Relaxed crystal structures

Zn2In(BO3)Cl2 (R32), relaxed in r2SCAN:
{"group": "R32", "cell": {"a": 4.963, "c": 26.606}, "sites": [["Zn", "6c", 0, 0, 0.1934], ["In", "3a", 0, 0, 0], ["B", "3b", 0, 0, 0.5], ["O", "9e", 0.7232, 0, 0.5], ["Cl", "6c", 0, 0, 0.2784]]}

PbZn(BO3)Br (P3), relaxed in r2SCAN:
{"group": "P3", "cell": {"a": 5.013, "c": 6.328}, "sites": [["B", "1a", 0, 0, 0], ["O", "3d", 0.2705, -0.0077, -0.0045], ["Zn", "1b", "1/3", "2/3", 0.1095], ["Br", "1b", "1/3", "2/3", 0.489], ["Pb", "1c", "2/3", "1/3", 0.7747]]}

PbZn(BO3)I (P3), relaxed in r2SCAN:
{"group": "P3", "cell": {"a": 5.023, "c": 6.859}, "sites": [["B", "1a", 0, 0, 0], ["O", "3d", 0.267, -0.0134, -0.0046], ["Zn", "1b", "1/3", "2/3", 0.1064], ["I", "1b", "1/3", "2/3", 0.4822], ["Pb", "1c", "2/3", "1/3", 0.7959]]}

Zn2In(BO3)I2 (R3), relaxed in r2SCAN:
{"group": "R3", "cell": {"a": 4.958, "c": 32.174}, "sites": [["B", "3a", 0, 0, 0], ["O", "9b", 0.277, -0.0002, 0], ["In", "3a", 0, 0, 0.1668], ["Zn", "3a", 0, 0, 0.3557], ["Zn", "3a", 0, 0, 0.6444], ["I", "3a", 0, 0, 0.4364], ["I", "3a", 0, 0, 0.5637]]}

Zn2In(BO3)Br2 (R3), relaxed in r2SCAN:
{"group": "R3", "cell": {"a": 4.945, "c": 29.666}, "sites": [["B", "3a", 0, 0, 0], ["O", "9b", 0.2773, -0.0003, 0], ["In", "3a", 0, 0, 0.167], ["Zn", "3a", 0, 0, 0.3579], ["Zn", "3a", 0, 0, 0.6424], ["Br", "3a", 0, 0, 0.4388], ["Br", "3a", 0, 0, 0.5614]]}

Zn2In(BO3)Cl2 (R3), relaxed in r2SCAN:
{"group": "R3", "cell": {"a": 4.93, "c": 28.087}, "sites": [["B", "3a", 0, 0, 0], ["O", "9b", 0.2778, -0.0005, 0], ["In", "3a", 0, 0, 0.1672], ["Zn", "3a", 0, 0, 0.3599], ["Zn", "3a", 0, 0, 0.6406], ["Cl", "3a", 0, 0, 0.4402], ["Cl", "3a", 0, 0, 0.5602]]}

TlZn2(BO3)Br2 (R3), relaxed in r2SCAN:
{"group": "R3", "cell": {"a": 4.948, "c": 29.707}, "sites": [["B", "3a", 0, 0, 0], ["O", "9b", 0.2772, -0.0003, 0], ["Tl", "3a", 0, 0, 0.1669], ["Zn", "3a", 0, 0, 0.3578], ["Zn", "3a", 0, 0, 0.6425], ["Br", "3a", 0, 0, 0.4386], ["Br", "3a", 0, 0, 0.5617]]}

Zn2In(BO3)Br2 (R32), relaxed in r2SCAN:
{"group": "R32", "cell": {"a": 4.967, "c": 28.749}, "sites": [["In", "3a", 0, 0, 0], ["Zn", "6c", 0, 0, 0.1912], ["B", "3b", 0, 0, 0.5], ["O", "9e", 0.7234, 0, 0.5], ["Br", "6c", 0, 0, 0.2748]]}
